Relaxed structures from a DFT study of a free-standing (010) film of 6 cation layers cut from monoclinic (P21/c) HfO2; with 1 × (O replaced by 2 F) on each face per 26 Å² cell

They can include metastable forms, forms that only their symmetry keeps from distorting, and reference structures, such as a clean host or a free molecule. Many lattices were held, and may come from another functional. Learned potentials proposed many of the starting structures, and made any amorphous part.

A film (4 F, 12 Hf and 22 O atoms), relaxed in r2SCAN+rVV10:
38
Lattice="5.0868 0 0 0.8486 5.1799 0 0 0 29.4" pbc="T T F"
F 3.217 2.484 7.015
O 3.284 5.126 7.175
F 0.784 3.321 7.281
Hf 1.729 1.517 8.091
Hf 4.159 3.788 8.347
O 4.962 1.656 8.913
O 2.721 2.74 9.514
O 2.294 0.173 9.619
O 5.436 4.313 9.927
Hf 3.917 1.091 10.578
Hf 2.082 4.114 11.037
O 0.524 0.831 11.649
O 3.236 2.499 12.029
O 3.674 5.087 12.184
O 0.951 3.424 12.582
Hf 1.691 1.509 13.193
Hf 4.3 3.668 13.621
O 5.014 1.734 14.219
O 2.304 0.097 14.677
O 2.728 2.687 14.723
O 5.439 4.324 15.181
Hf 3.876 1.078 15.779
Hf 2.115 4.099 16.207
O 0.528 0.834 16.818
O 3.25 2.497 17.216
O 3.66 5.089 17.371
O 0.949 3.421 17.751
Hf 1.659 1.524 18.363
Hf 4.342 3.682 18.822
O 5.013 1.723 19.473
O 2.72 2.763 19.781
O 2.298 0.151 19.886
O 5.387 4.247 20.487
Hf 3.736 1.199 21.054
Hf 2.155 4.107 21.309
F 0.361 0.731 22.119
O 2.862 2.537 22.226
F 3.643 5.075 22.385

A film (4 F, 12 Hf and 22 O atoms), relaxed in r2SCAN+rVV10:
38
Lattice="5.0868 0 0 0.8486 5.1799 0 0 0 29.4" pbc="T T F"
F 3.307 2.462 7.012
F 2.516 0.003 7.083
O 0.873 3.371 7.39
Hf 1.686 1.679 8.082
Hf 4.312 3.704 8.36
O 4.957 1.676 8.976
O 2.299 0.138 9.518
O 2.704 2.705 9.539
O 5.405 4.295 10.011
Hf 3.859 1.072 10.603
Hf 2.093 4.135 11.021
O 0.527 0.861 11.624
O 3.232 2.518 12.038
O 3.661 5.109 12.178
O 0.959 3.458 12.598
Hf 1.669 1.537 13.191
Hf 4.295 3.686 13.621
O 4.999 1.752 14.215
O 2.293 0.118 14.67
O 2.719 2.707 14.729
O 5.424 4.342 15.189
Hf 3.86 1.098 15.782
Hf 2.104 4.121 16.207
O 0.517 0.859 16.816
O 3.239 2.519 17.221
O 3.648 5.112 17.372
O 0.938 3.445 17.754
Hf 1.646 1.547 18.365
Hf 4.331 3.704 18.825
O 5.002 1.746 19.477
O 2.708 2.786 19.785
O 2.287 0.174 19.888
O 5.376 4.27 20.49
Hf 3.725 1.221 21.057
Hf 2.143 4.13 21.313
F 0.347 0.751 22.126
O 2.85 2.56 22.229
F 3.631 5.097 22.388

A film (4 F, 12 Hf and 22 O atoms), relaxed in r2SCAN+rVV10:
38
Lattice="5.0868 0 0 0.8486 5.1799 0 0 0 29.4" pbc="T T F"
F 3.298 2.454 7.01
F 3.357 5.174 7.081
O 0.865 3.363 7.389
Hf 1.678 1.67 8.08
Hf 4.303 3.695 8.358
O 4.948 1.666 8.972
O 2.291 0.128 9.516
O 2.696 2.696 9.538
O 5.396 4.285 10.011
Hf 3.851 1.062 10.602
Hf 2.083 4.126 11.021
O 0.521 0.854 11.62
O 3.224 2.51 12.037
O 3.653 5.1 12.174
O 0.953 3.453 12.603
Hf 1.661 1.527 13.191
Hf 4.283 3.675 13.618
O 4.986 1.738 14.205
O 2.288 0.105 14.664
O 2.712 2.695 14.736
O 5.411 4.328 15.195
Hf 3.859 1.085 15.782
Hf 2.086 4.117 16.209
O 0.53 0.863 16.798
O 3.23 2.51 17.226
O 3.649 5.1 17.363
O 0.946 3.444 17.78
Hf 1.661 1.536 18.38
Hf 4.277 3.652 18.798
O 4.973 1.695 19.389
O 2.274 0.106 19.862
O 2.717 2.718 19.884
O 5.375 4.256 20.428
Hf 3.881 1.105 21.042
Hf 2.105 4.26 21.32
O 0.444 0.773 22.011
F 2.936 2.584 22.319
F 3.726 5.043 22.39
